Relaxed crystal structures

Li4O(OH)2 (I4/mmm), relaxed in r2SCAN:
{"group": "I4/mmm", "cell": {"a": 3.364, "c": 13.273}, "sites": [["Li", "8g", 0, 0.5, 0.0863], ["O", "2a", 0, 0, 0], ["O", "4e", 0, 0, 0.3467], ["H", "4e", 0, 0, 0.2744]]}

H2O (Pn-3m), relaxed in r2SCAN:
{"group": "Pn-3m", "origin": 1, "cell": {"a": 2.903}, "sites": [["O", "2a", 0, 0, 0], ["H", "4b", 0.25, 0.25, 0.25]]}
